Relaxed structures from a DFT study of gaseous AsHF; name: fluorohydridoarsenic

They can include metastable forms and fragments. An ion may have rearranged or come apart. Learned potentials proposed many of the starting structures.

The neutral form of AsHF (1 As, 1 F and 1 H atoms, doublet), relaxed in ωB97X-D3(BJ):
3
pbc="F F F"
As -0.608 0.372 -0.22
H -0.509 -1.028 0.387
F 1.117 0.657 -0.167

The cation of AsHF (1 As, 1 F and 1 H atoms, charge +1, singlet), relaxed in ωB97X-D3(BJ):
3
pbc="F F F"
As -0.6 0.36 -0.187
H -0.439 -1.034 0.428
F 1.038 0.674 -0.241

The anion of AsHF (1 As, 1 F and 1 H atoms, charge -1, singlet), relaxed in ωB97X-D3(BJ):
3
pbc="F F F"
As -0.671 0.332 -0.212
H -0.467 -1.049 0.436
F 1.138 0.718 -0.224
